Relaxed structures from a DFT study of an adlayer of CH3O on Al/Sc-terminated Al3Sc(111)

They can include metastable forms and reference structures, such as a clean host or a free molecule. Learned potentials proposed many of the starting structures, and made any amorphous part.

A slab (Al48CH3OSc16), relaxed in rev-vdW-DF2 with the first 32 atoms held:
69
Lattice="11.5808 0 0 -5.7904 10.0292 0 0 0 25" pbc="T T F"
Sc 0 0 6
Al 2.895 0 6
Sc 5.79 0 6
Al 8.686 0 6
Al -1.448 2.507 6
Al 1.448 2.507 6
Al 4.343 2.507 6
Al 7.238 2.507 6
Sc -2.895 5.015 6
Al 0 5.015 6
Sc 2.895 5.015 6
Al 5.79 5.015 6
Al -4.343 7.522 6
Al -1.448 7.522 6
Al 1.448 7.522 6
Al 4.343 7.522 6
Al 1.448 0.836 8.364
Al 4.343 0.836 8.364
Al 7.238 0.836 8.364
Al 10.133 0.836 8.364
Sc 0 3.343 8.364
Al 2.895 3.343 8.364
Sc 5.79 3.343 8.364
Al 8.686 3.343 8.364
Al -1.448 5.85 8.364
Al 1.448 5.85 8.364
Al 4.343 5.85 8.364
Al 7.238 5.85 8.364
Sc -2.895 8.358 8.364
Al 0 8.358 8.364
Sc 2.895 8.358 8.364
Al 5.79 8.358 8.364
Sc 2.883 1.668 10.707
Sc 8.684 1.673 10.729
Al 7.218 4.187 10.726
Sc -0.014 6.68 10.711
Al 4.343 9.18 10.724
Al -0.002 1.701 10.761
Al 5.786 1.707 10.803
Al -1.431 4.167 10.758
Al 1.405 4.156 10.768
Al 4.361 4.162 10.773
Al -2.9 6.729 10.768
Al 2.884 6.724 10.781
Sc 5.783 6.686 10.751
Al -4.316 9.176 10.763
Al -1.471 9.185 10.773
Al 1.47 9.181 10.798
Sc 2.88 5.008 13.049
Sc 8.674 5.017 13.039
Sc 5.785 10.022 13.04
Sc -0.014 10.025 13.1
Al -1.418 2.529 13.197
Al 1.417 2.509 13.248
Al 4.305 2.526 13.205
Al 7.227 2.588 13.192
Al -0.019 4.981 13.248
Al 1.442 7.498 13.21
Al -2.916 10.002 13.249
Al 2.951 9.975 13.188
Al 5.772 4.971 13.279
Al -4.324 7.541 13.264
Al -1.474 7.52 13.262
Al 4.307 7.531 13.285
O 7.375 0.922 14.291
C 7.391 0.928 15.744
H 6.477 1.421 16.108
H 8.278 1.481 16.087
H 1.64 9.918 16.104

A slab (Al48CH3OSc16), relaxed in rev-vdW-DF2 with the first 32 atoms held:
69
Lattice="11.5808 0 0 -5.7904 10.0292 0 0 0 25" pbc="T T F"
Sc 0 0 6
Al 2.895 0 6
Sc 5.79 0 6
Al 8.686 0 6
Al -1.448 2.507 6
Al 1.448 2.507 6
Al 4.343 2.507 6
Al 7.238 2.507 6
Sc -2.895 5.015 6
Al 0 5.015 6
Sc 2.895 5.015 6
Al 5.79 5.015 6
Al -4.343 7.522 6
Al -1.448 7.522 6
Al 1.448 7.522 6
Al 4.343 7.522 6
Al 1.448 0.836 8.364
Al 4.343 0.836 8.364
Al 7.238 0.836 8.364
Al 10.133 0.836 8.364
Sc 0 3.343 8.364
Al 2.895 3.343 8.364
Sc 5.79 3.343 8.364
Al 8.686 3.343 8.364
Al -1.448 5.85 8.364
Al 1.448 5.85 8.364
Al 4.343 5.85 8.364
Al 7.238 5.85 8.364
Sc -2.895 8.358 8.364
Al 0 8.358 8.364
Sc 2.895 8.358 8.364
Al 5.79 8.358 8.364
Sc 8.672 1.665 10.711
Al 1.448 4.165 10.724
Sc -0.002 6.687 10.729
Sc 5.778 6.683 10.707
Al -1.466 9.202 10.726
Al -0.011 1.709 10.781
Sc 2.888 1.671 10.751
Al 5.786 1.714 10.769
Al -1.425 4.166 10.799
Al 4.37 4.161 10.764
Al 7.216 4.171 10.774
Al -2.9 6.722 10.803
Al 2.893 6.716 10.761
Al -4.324 9.177 10.774
Al 1.465 9.181 10.758
Al 4.3 9.171 10.768
Sc 5.779 0.004 13.04
Sc 2.891 5.007 13.041
Sc 5.775 10.023 13.05
Sc 8.675 5.011 13.102
Al 10.128 2.483 13.209
Al 0.058 4.962 13.188
Al 5.771 4.988 13.249
Al 1.478 7.544 13.195
Al 4.313 7.523 13.25
Al 7.201 7.541 13.204
Al -1.456 7.604 13.191
Al 2.876 9.996 13.249
Al 1.412 2.517 13.286
Al 4.362 2.527 13.265
Al 7.213 2.506 13.263
Al -2.913 9.986 13.279
O -1.308 5.937 14.294
C -1.29 5.947 15.748
H -1.258 4.909 16.11
H -2.2 6.448 16.111
H -0.398 6.493 16.088

A slab (Al48CH3OSc16), relaxed in rev-vdW-DF2 with the first 32 atoms held:
69
Lattice="11.5808 0 0 -5.7904 10.0292 0 0 0 25" pbc="T T F"
Sc 0 0 6
Al 2.895 0 6
Sc 5.79 0 6
Al 8.686 0 6
Al -1.448 2.507 6
Al 1.448 2.507 6
Al 4.343 2.507 6
Al 7.238 2.507 6
Sc -2.895 5.015 6
Al 0 5.015 6
Sc 2.895 5.015 6
Al 5.79 5.015 6
Al -4.343 7.522 6
Al -1.448 7.522 6
Al 1.448 7.522 6
Al 4.343 7.522 6
Al 1.448 0.836 8.364
Al 4.343 0.836 8.364
Al 7.238 0.836 8.364
Al 10.133 0.836 8.364
Sc 0 3.343 8.364
Al 2.895 3.343 8.364
Sc 5.79 3.343 8.364
Al 8.686 3.343 8.364
Al -1.448 5.85 8.364
Al 1.448 5.85 8.364
Al 4.343 5.85 8.364
Al 7.238 5.85 8.364
Sc -2.895 8.358 8.364
Al 0 8.358 8.364
Sc 2.895 8.358 8.364
Al 5.79 8.358 8.364
Sc 2.892 1.683 10.707
Sc 8.685 1.686 10.711
Al -2.912 6.698 10.726
Sc -0.002 6.687 10.729
Al 2.907 6.692 10.724
Al -0.002 1.72 10.768
Al 5.786 1.695 10.774
Al -1.429 4.17 10.758
Al 1.421 4.166 10.761
Al 4.372 4.164 10.764
Al 7.199 4.161 10.769
Sc 5.787 6.692 10.751
Al -4.319 9.185 10.774
Al -1.481 9.18 10.804
Al 1.47 9.18 10.799
Al 4.305 9.184 10.781
Sc -0.002 0.016 13.05
Sc 2.9 5.022 13.041
Sc 8.677 5.023 13.04
Sc 5.788 0.011 13.103
Al 2.86 0.022 13.205
Al 8.704 0.016 13.209
Al -1.428 2.54 13.249
Al 1.431 2.532 13.249
Al 4.356 2.538 13.249
Al -0.004 4.977 13.195
Al -1.523 7.488 13.191
Al 1.522 7.498 13.188
Al 7.226 2.53 13.263
Al 5.783 4.989 13.265
Al 4.316 7.548 13.286
Al -4.314 7.559 13.28
O -0.004 8.192 14.295
C -0.003 8.164 15.748
H 0.002 7.117 16.083
H -0.908 8.672 16.114
H 0.896 8.681 16.113

A slab (Al48CH3OSc16), relaxed in rev-vdW-DF2 with the first 32 atoms held:
69
Lattice="11.5808 0 0 -5.7904 10.0292 0 0 0 25" pbc="T T F"
Sc 0 0 6
Al 2.895 0 6
Sc 5.79 0 6
Al 8.686 0 6
Al -1.448 2.507 6
Al 1.448 2.507 6
Al 4.343 2.507 6
Al 7.238 2.507 6
Sc -2.895 5.015 6
Al 0 5.015 6
Sc 2.895 5.015 6
Al 5.79 5.015 6
Al -4.343 7.522 6
Al -1.448 7.522 6
Al 1.448 7.522 6
Al 4.343 7.522 6
Al 1.448 0.836 8.364
Al 4.343 0.836 8.364
Al 7.238 0.836 8.364
Al 10.133 0.836 8.364
Sc 0 3.343 8.364
Al 2.895 3.343 8.364
Sc 5.79 3.343 8.364
Al 8.686 3.343 8.364
Al -1.448 5.85 8.364
Al 1.448 5.85 8.364
Al 4.343 5.85 8.364
Al 7.238 5.85 8.364
Sc -2.895 8.358 8.364
Al 0 8.358 8.364
Sc 2.895 8.358 8.364
Al 5.79 8.358 8.364
Sc 8.69 1.664 10.707
Al 4.335 4.168 10.722
Sc 0.009 6.686 10.706
Sc 5.787 6.688 10.731
Al -4.338 9.206 10.722
Al -0.002 1.713 10.77
Sc 2.897 1.671 10.756
Al 5.795 1.707 10.782
Al -1.434 4.171 10.767
Al 1.411 4.16 10.77
Al 7.207 4.163 10.802
Al -2.897 6.721 10.802
Al 2.892 6.719 10.765
Al -1.475 9.172 10.782
Al 1.481 9.174 10.76
Al 4.313 9.18 10.765
Sc 0.008 0.003 13.043
Sc 2.897 5.006 13.043
Sc -2.884 5.008 13.099
Sc 0.015 10.021 13.051
Al 7.252 2.465 13.218
Al 5.727 4.973 13.185
Al -1.403 7.531 13.218
Al 1.478 7.533 13.241
Al 4.31 7.541 13.205
Al -4.338 7.598 13.184
Al 2.901 9.997 13.241
Al -1.421 2.513 13.256
Al 1.432 2.517 13.28
Al 4.388 2.526 13.29
Al 0.009 4.989 13.256
Al -2.889 9.981 13.29
O 7.098 5.932 14.294
C 7.094 5.935 15.748
H 7.093 4.895 16.105
H -3.586 6.457 16.104
H 6.192 6.456 16.101

A slab (Al48CH3OSc16), relaxed in rev-vdW-DF2 with the first 32 atoms held:
69
Lattice="11.5808 0 0 -5.7904 10.0292 0 0 0 25" pbc="T T F"
Sc 0 0 6
Al 2.895 0 6
Sc 5.79 0 6
Al 8.686 0 6
Al -1.448 2.507 6
Al 1.448 2.507 6
Al 4.343 2.507 6
Al 7.238 2.507 6
Sc -2.895 5.015 6
Al 0 5.015 6
Sc 2.895 5.015 6
Al 5.79 5.015 6
Al -4.343 7.522 6
Al -1.448 7.522 6
Al 1.448 7.522 6
Al 4.343 7.522 6
Al 1.448 0.836 8.364
Al 4.343 0.836 8.364
Al 7.238 0.836 8.364
Al 10.133 0.836 8.364
Sc 0 3.343 8.364
Al 2.895 3.343 8.364
Sc 5.79 3.343 8.364
Al 8.686 3.343 8.364
Al -1.448 5.85 8.364
Al 1.448 5.85 8.364
Al 4.343 5.85 8.364
Al 7.238 5.85 8.364
Sc -2.895 8.358 8.364
Al 0 8.358 8.364
Sc 2.895 8.358 8.364
Al 5.79 8.358 8.364
Al -1.432 4.2 10.731
Al 1.422 4.198 10.734
Sc -0.005 6.7 10.72
Sc 5.788 6.673 10.732
Al -4.331 9.169 10.737
Al 4.322 9.166 10.741
Al -0.005 1.728 10.774
Sc 2.872 1.671 10.758
Al 5.788 1.706 10.773
Sc 8.703 1.671 10.758
Al 4.357 4.158 10.775
Al 7.215 4.157 10.776
Al -2.903 6.732 10.762
Al 2.896 6.732 10.763
Al -1.478 9.184 10.762
Al 1.468 9.184 10.759
Sc -0.002 0.009 13.045
Sc -2.9 5.041 13.049
Sc 2.898 5.038 13.05
Sc 5.789 0.005 13.053
Al -1.505 2.625 13.179
Al 1.505 2.615 13.193
Al -0.005 5.043 13.21
Al -2.87 9.955 13.171
Al 2.859 9.953 13.174
Al 4.363 2.538 13.292
Al 7.226 2.527 13.304
Al 5.784 5.007 13.28
Al -4.328 7.54 13.258
Al -1.458 7.535 13.258
Al 1.46 7.537 13.251
Al 4.328 7.533 13.269
O -0.014 1.834 14.26
C -0.022 1.884 15.716
H -0.014 2.938 16.034
H 0.873 1.368 16.092
H 10.651 1.384 16.082

A slab (Al48C4H12O4Sc16), relaxed in rev-vdW-DF2 with the first 32 atoms held:
84
Lattice="11.5808 0 0 -5.7904 10.0292 0 0 0 25" pbc="T T F"
Sc 0 0 6
Al 2.895 0 6
Sc 5.79 0 6
Al 8.686 0 6
Al -1.448 2.507 6
Al 1.448 2.507 6
Al 4.343 2.507 6
Al 7.238 2.507 6
Sc -2.895 5.015 6
Al 0 5.015 6
Sc 2.895 5.015 6
Al 5.79 5.015 6
Al -4.343 7.522 6
Al -1.448 7.522 6
Al 1.448 7.522 6
Al 4.343 7.522 6
Al 1.448 0.836 8.364
Al 4.343 0.836 8.364
Al 7.238 0.836 8.364
Al 10.133 0.836 8.364
Sc 0 3.343 8.364
Al 2.895 3.343 8.364
Sc 5.79 3.343 8.364
Al 8.686 3.343 8.364
Al -1.448 5.85 8.364
Al 1.448 5.85 8.364
Al 4.343 5.85 8.364
Al 7.238 5.85 8.364
Sc -2.895 8.358 8.364
Al 0 8.358 8.364
Sc 2.895 8.358 8.364
Al 5.79 8.358 8.364
Sc 2.874 1.656 10.738
Sc 8.664 1.656 10.738
Al 1.455 4.184 10.693
Al 7.246 4.184 10.693
Sc -0.021 6.671 10.738
Sc 5.769 6.671 10.738
Al -1.44 9.199 10.693
Al 4.351 9.199 10.693
Al -0.013 1.71 10.787
Al 5.777 1.71 10.786
Al -1.425 4.154 10.784
Al 4.366 4.154 10.784
Al -2.908 6.724 10.787
Al 2.882 6.724 10.787
Al -4.32 9.168 10.784
Al 1.471 9.168 10.784
Sc 5.782 0.001 13.068
Sc 11.572 0 13.068
Sc 2.887 5.015 13.068
Sc 8.677 5.015 13.068
Al 4.309 2.498 13.152
Al 10.1 2.498 13.152
Al 1.429 2.586 13.194
Al 7.22 2.586 13.194
Al 0.051 4.959 13.204
Al 5.841 4.959 13.204
Al 1.414 7.513 13.152
Al 7.205 7.513 13.152
Al -1.466 7.601 13.194
Al 4.325 7.601 13.194
Al -2.844 9.974 13.204
Al 2.946 9.973 13.204
O 1.56 0.915 14.32
O 7.35 0.915 14.32
O -1.335 5.929 14.32
O 4.455 5.929 14.32
C 1.562 0.921 15.766
C 7.351 0.92 15.766
C -1.333 5.934 15.766
C 4.457 5.935 15.766
H 0.658 1.439 16.123
H 2.462 1.448 16.12
H 6.45 1.444 16.122
H 8.255 1.44 16.122
H -1.32 4.894 16.127
H 4.466 4.895 16.128
H -2.241 6.446 16.123
H 3.551 6.449 16.123
H -0.437 6.467 16.121
H 5.355 6.465 16.121
H -4.222 9.911 16.128
H 1.558 9.909 16.128

A slab (Al48C4H12O4Sc16), relaxed in rev-vdW-DF2 with the first 32 atoms held:
84
Lattice="11.5808 0 0 -5.7904 10.0292 0 0 0 25" pbc="T T F"
Sc 0 0 6
Al 2.895 0 6
Sc 5.79 0 6
Al 8.686 0 6
Al -1.448 2.507 6
Al 1.448 2.507 6
Al 4.343 2.507 6
Al 7.238 2.507 6
Sc -2.895 5.015 6
Al 0 5.015 6
Sc 2.895 5.015 6
Al 5.79 5.015 6
Al -4.343 7.522 6
Al -1.448 7.522 6
Al 1.448 7.522 6
Al 4.343 7.522 6
Al 1.448 0.836 8.364
Al 4.343 0.836 8.364
Al 7.238 0.836 8.364
Al 10.133 0.836 8.364
Sc 0 3.343 8.364
Al 2.895 3.343 8.364
Sc 5.79 3.343 8.364
Al 8.686 3.343 8.364
Al -1.448 5.85 8.364
Al 1.448 5.85 8.364
Al 4.343 5.85 8.364
Al 7.238 5.85 8.364
Sc -2.895 8.358 8.364
Al 0 8.358 8.364
Sc 2.895 8.358 8.364
Al 5.79 8.358 8.364
Sc 2.874 1.657 10.738
Sc 8.664 1.657 10.738
Al 1.455 4.185 10.693
Al 7.246 4.185 10.693
Sc -0.021 6.671 10.738
Sc 5.769 6.671 10.738
Al -1.44 9.199 10.693
Al 4.351 9.2 10.693
Al -0.013 1.71 10.787
Al 5.777 1.71 10.787
Al -1.425 4.154 10.784
Al 4.366 4.154 10.784
Al -2.908 6.725 10.787
Al 2.882 6.725 10.787
Al -4.32 9.169 10.784
Al 1.47 9.169 10.784
Sc 5.781 0.002 13.068
Sc 11.572 0.002 13.068
Sc 2.886 5.016 13.068
Sc 8.677 5.016 13.067
Al 4.309 2.499 13.152
Al 10.099 2.499 13.152
Al 1.429 2.587 13.194
Al 7.22 2.587 13.194
Al 0.05 4.96 13.205
Al 5.841 4.96 13.205
Al 1.414 7.514 13.152
Al 7.204 7.514 13.152
Al -1.466 7.602 13.194
Al 4.324 7.602 13.194
Al -2.845 9.975 13.204
Al 2.946 9.974 13.204
O 1.56 0.917 14.32
O 7.35 0.917 14.32
O -1.336 5.931 14.32
O 4.455 5.932 14.32
C 1.563 0.925 15.766
C 7.354 0.925 15.766
C -1.335 5.938 15.766
C 4.456 5.939 15.766
H 0.662 1.448 16.123
H 2.466 1.447 16.119
H 8.259 1.445 16.118
H 6.454 1.45 16.123
H -1.32 4.898 16.128
H 4.457 4.899 16.129
H -2.244 6.447 16.122
H -0.44 6.473 16.12
H 3.554 6.461 16.122
H 5.359 6.462 16.12
H -4.227 9.914 16.129
H 1.562 9.915 16.129

A slab (Al48C4H12O4Sc16), relaxed in rev-vdW-DF2 with the first 32 atoms held:
84
Lattice="11.5808 0 0 -5.7904 10.0292 0 0 0 25" pbc="T T F"
Sc 0 0 6
Al 2.895 0 6
Sc 5.79 0 6
Al 8.686 0 6
Al -1.448 2.507 6
Al 1.448 2.507 6
Al 4.343 2.507 6
Al 7.238 2.507 6
Sc -2.895 5.015 6
Al 0 5.015 6
Sc 2.895 5.015 6
Al 5.79 5.015 6
Al -4.343 7.522 6
Al -1.448 7.522 6
Al 1.448 7.522 6
Al 4.343 7.522 6
Al 1.448 0.836 8.364
Al 4.343 0.836 8.364
Al 7.238 0.836 8.364
Al 10.133 0.836 8.364
Sc 0 3.343 8.364
Al 2.895 3.343 8.364
Sc 5.79 3.343 8.364
Al 8.686 3.343 8.364
Al -1.448 5.85 8.364
Al 1.448 5.85 8.364
Al 4.343 5.85 8.364
Al 7.238 5.85 8.364
Sc -2.895 8.358 8.364
Al 0 8.358 8.364
Sc 2.895 8.358 8.364
Al 5.79 8.358 8.364
Sc 2.879 1.671 10.735
Sc 8.67 1.671 10.704
Al 1.441 4.18 10.69
Al 7.225 4.19 10.714
Al 2.868 6.7 10.723
Sc 5.769 6.675 10.746
Al -1.434 9.21 10.701
Al 4.349 9.185 10.741
Al -0.016 1.69 10.793
Al 5.786 1.715 10.775
Al -1.424 4.162 10.78
Al 4.366 4.155 10.758
Al -2.901 6.702 10.754
Sc -0.021 6.688 10.767
Al -4.317 9.167 10.832
Al 1.476 9.179 10.783
Sc 2.873 5.013 13.01
Sc 5.784 0.012 13.059
Sc 11.546 0.003 13.125
Al 10.112 2.506 13.139
Sc 8.677 5.017 13.066
Al 2.918 10.008 13.139
Al 2.972 0 13.186
Al 4.332 2.544 13.178
Al 1.411 2.582 13.177
Al 7.216 2.591 13.15
Al 5.769 4.947 13.246
Al 0.044 4.961 13.222
Al 7.242 7.447 13.162
Al 1.456 7.516 13.226
Al 4.232 7.502 13.189
Al -1.511 7.62 13.241
O 1.602 0.885 14.34
O 7.364 0.951 14.284
O -1.321 5.936 14.329
O 5.764 8.166 14.34
C 7.375 0.964 15.728
C 1.744 1.03 15.772
C -1.33 5.914 15.774
C 5.713 7.984 15.771
H 2.505 1.799 15.98
H 5.445 6.938 15.991
H 6.47 1.477 16.089
H 8.274 1.5 16.073
H -1.311 4.867 16.116
H -2.247 6.408 16.133
H -0.442 6.448 16.147
H 1.601 9.954 16.094
H 2.067 0.072 16.207
H 0.777 1.336 16.201
H 6.7 8.205 16.204
H 4.953 8.66 16.195

A slab (Al48C4H12O4Sc16), relaxed in rev-vdW-DF2 with the first 32 atoms held:
84
Lattice="11.5808 0 0 -5.7904 10.0292 0 0 0 25" pbc="T T F"
Sc 0 0 6
Al 2.895 0 6
Sc 5.79 0 6
Al 8.686 0 6
Al -1.448 2.507 6
Al 1.448 2.507 6
Al 4.343 2.507 6
Al 7.238 2.507 6
Sc -2.895 5.015 6
Al 0 5.015 6
Sc 2.895 5.015 6
Al 5.79 5.015 6
Al -4.343 7.522 6
Al -1.448 7.522 6
Al 1.448 7.522 6
Al 4.343 7.522 6
Al 1.448 0.836 8.364
Al 4.343 0.836 8.364
Al 7.238 0.836 8.364
Al 10.133 0.836 8.364
Sc 0 3.343 8.364
Al 2.895 3.343 8.364
Sc 5.79 3.343 8.364
Al 8.686 3.343 8.364
Al -1.448 5.85 8.364
Al 1.448 5.85 8.364
Al 4.343 5.85 8.364
Al 7.238 5.85 8.364
Sc -2.895 8.358 8.364
Al 0 8.358 8.364
Sc 2.895 8.358 8.364
Al 5.79 8.358 8.364
Al -0.013 1.669 10.74
Al 5.778 1.667 10.69
Sc 8.667 1.67 10.736
Al 1.444 4.191 10.74
Sc -0.008 6.703 10.736
Al 2.888 6.727 10.746
Sc 5.776 6.695 10.675
Al -1.45 9.206 10.69
Al 1.472 9.18 10.75
Al 4.304 9.179 10.747
Sc 2.874 1.684 10.799
Al -1.423 4.165 10.832
Al 4.37 4.165 10.782
Al 7.204 4.176 10.792
Al -2.91 6.717 10.793
Al -4.317 9.177 10.782
Sc 5.777 0.008 13.014
Sc 2.9 5.043 13.048
Sc 5.768 10.01 13.049
Sc 8.655 5.032 13.117
Al 5.778 5.055 13.15
Al 10.137 2.423 13.164
Al 4.406 2.499 13.212
Al 7.145 2.485 13.17
Al 0.075 5.053 13.164
Al 4.315 7.538 13.216
Al 7.196 7.512 13.15
Al -1.475 7.613 13.171
Al 1.48 7.564 13.216
Al -2.856 9.979 13.211
Al 2.874 9.98 13.216
Al 1.341 2.569 13.282
O 8.667 3.179 14.333
O -1.314 5.947 14.333
O 1.563 0.842 14.351
O 2.946 3.24 14.351
C 1.369 0.595 15.762
C 8.608 2.99 15.764
C 3.061 3.557 15.758
C -1.181 6.09 15.764
H 3.712 4.439 15.884
H -4.807 9.6 15.906
H 8.335 1.944 15.978
H -0.409 6.847 15.98
H 0.643 1.322 16.158
H 9.594 3.204 16.202
H 7.849 3.668 16.187
H 2.06 3.776 16.161
H -0.876 5.127 16.2
H -2.146 6.409 16.188
H 2.332 0.691 16.288
H 3.51 2.704 16.29

A slab (Al48C6H18O6Sc16), relaxed in rev-vdW-DF2 with the first 32 atoms held:
94
Lattice="11.5808 0 0 -5.7904 10.0292 0 0 0 25" pbc="T T F"
Sc 0 0 6
Al 2.895 0 6
Sc 5.79 0 6
Al 8.686 0 6
Al -1.448 2.507 6
Al 1.448 2.507 6
Al 4.343 2.507 6
Al 7.238 2.507 6
Sc -2.895 5.015 6
Al 0 5.015 6
Sc 2.895 5.015 6
Al 5.79 5.015 6
Al -4.343 7.522 6
Al -1.448 7.522 6
Al 1.448 7.522 6
Al 4.343 7.522 6
Al 1.448 0.836 8.364
Al 4.343 0.836 8.364
Al 7.238 0.836 8.364
Al 10.133 0.836 8.364
Sc 0 3.343 8.364
Al 2.895 3.343 8.364
Sc 5.79 3.343 8.364
Al 8.686 3.343 8.364
Al -1.448 5.85 8.364
Al 1.448 5.85 8.364
Al 4.343 5.85 8.364
Al 7.238 5.85 8.364
Sc -2.895 8.358 8.364
Al 0 8.358 8.364
Sc 2.895 8.358 8.364
Al 5.79 8.358 8.364
Sc -0.001 6.687 10.62
Al 5.802 1.649 10.725
Al 0.013 1.674 10.705
Al 4.306 4.183 10.722
Al 7.246 4.205 10.728
Al -4.355 9.183 10.706
Al 4.331 9.21 10.705
Sc 2.888 1.646 10.8
Sc 8.701 1.683 10.788
Al -1.401 4.148 10.798
Al 1.443 4.179 10.78
Al -2.898 6.686 10.775
Sc 5.768 6.705 10.8
Al 2.888 6.754 10.804
Al -1.504 9.165 10.802
Al 1.445 9.201 10.776
Sc 11.577 0.004 13.027
Al 7.115 2.481 13.035
Al 4.365 2.63 13.043
Al 5.868 4.94 13.046
Al 0.087 5.072 13.062
Al -1.447 7.405 13.061
Al 1.337 7.592 13.063
Al 1.37 2.501 13.222
Sc -2.829 4.921 13.159
Sc 2.934 5.132 13.156
Al -4.319 7.591 13.22
Sc -0.129 10.023 13.161
Al 2.928 9.979 13.221
Al -1.37 2.455 13.271
Al 4.352 7.628 13.268
Al -2.996 9.998 13.276
O 7.328 0.984 14.31
O 2.95 3.2 14.314
O 7.067 5.877 14.321
O 9.349 3.449 14.648
O 3.896 6.4 14.647
O 4.088 0.182 14.655
C 7.297 1.028 15.752
C 3.007 3.196 15.755
C 7.041 5.84 15.763
C -1.625 3.642 15.927
H -0.816 4.394 15.868
C 3.423 6.831 15.924
H 2.363 7.146 15.865
H -1.617 8.498 15.857
C -1.845 9.579 15.928
H 7.159 0.005 16.139
H 8.245 1.44 16.125
H 6.458 1.666 16.076
H 2.888 2.166 16.122
H 3.98 3.598 16.079
H 2.193 3.826 16.15
H 6.896 4.799 16.096
H 6.214 6.466 16.129
H -3.583 6.225 16.151
H -1.194 2.692 16.292
H 4.022 7.686 16.284
H -2.879 9.697 16.299
H 4.64 0.013 16.649
H 9.197 3.991 16.647
H 3.508 6.004 16.647

A slab (Al48C6H18O6Sc16), relaxed in rev-vdW-DF2 with the first 32 atoms held:
94
Lattice="11.5808 0 0 -5.7904 10.0292 0 0 0 25" pbc="T T F"
Sc 0 0 6
Al 2.895 0 6
Sc 5.79 0 6
Al 8.686 0 6
Al -1.448 2.507 6
Al 1.448 2.507 6
Al 4.343 2.507 6
Al 7.238 2.507 6
Sc -2.895 5.015 6
Al 0 5.015 6
Sc 2.895 5.015 6
Al 5.79 5.015 6
Al -4.343 7.522 6
Al -1.448 7.522 6
Al 1.448 7.522 6
Al 4.343 7.522 6
Al 1.448 0.836 8.364
Al 4.343 0.836 8.364
Al 7.238 0.836 8.364
Al 10.133 0.836 8.364
Sc 0 3.343 8.364
Al 2.895 3.343 8.364
Sc 5.79 3.343 8.364
Al 8.686 3.343 8.364
Al -1.448 5.85 8.364
Al 1.448 5.85 8.364
Al 4.343 5.85 8.364
Al 7.238 5.85 8.364
Sc -2.895 8.358 8.364
Al 0 8.358 8.364
Sc 2.895 8.358 8.364
Al 5.79 8.358 8.364
Al 5.813 1.619 10.749
Sc 8.729 1.632 10.714
Al -0.018 1.67 10.728
Al -1.466 4.211 10.724
Al 4.323 4.194 10.686
Al 2.905 6.644 10.717
Al -2.899 6.662 10.679
Sc -0.01 6.742 10.739
Al -4.4 9.235 10.741
Al 1.426 9.179 10.711
Sc 2.889 1.738 10.75
Al 7.189 4.105 10.806
Al 1.358 4.17 10.806
Sc 5.838 6.646 10.774
Al 4.281 9.111 10.867
Al -1.548 9.183 10.859
Al 4.549 2.526 13.036
Al 2.74 0.15 13.132
Al 7.312 2.326 13.094
Al -1.397 2.723 13.067
Sc 2.857 4.898 13.116
Sc 8.57 5.047 13.112
Al -0.145 5.142 13.119
Al 1.671 7.465 13.076
Al -4.217 7.71 13.068
Sc 11.464 0.046 13.193
Al 1.316 2.479 13.213
Al 5.703 4.92 13.245
Al 4.373 7.296 13.17
Sc -0.01 9.908 13.174
Al 2.772 9.945 13.212
Al -1.567 7.45 13.256
O 4.149 1.035 14.248
O 5.842 8.077 14.27
O 9.823 0.155 14.569
O 2.172 3.459 14.576
O 6.999 5.148 14.591
O -0.696 8.44 14.58
C 4.22 1.097 15.691
C 5.932 8.106 15.713
H 9.047 1.662 15.783
H 6.94 3.456 15.816
H 0.667 4.247 15.799
H 0.293 7.066 15.799
C 9.541 0.676 15.861
C 1.615 3.68 15.869
C 6.917 4.561 15.886
C -0.367 7.949 15.874
H 5.277 1.12 16.004
H 3.718 2.012 16.033
H -5.148 9.036 16.03
H 3.724 0.212 16.113
H 6.521 7.242 16.05
H 4.92 8.062 16.138
H 10.479 0.799 16.428
H 1.408 2.713 16.364
H 5.978 4.862 16.384
H -1.286 7.657 16.413
H 0.158 8.731 16.447
H 3.082 10.017 16.409
H 2.328 4.256 16.483
H 7.774 4.893 16.496
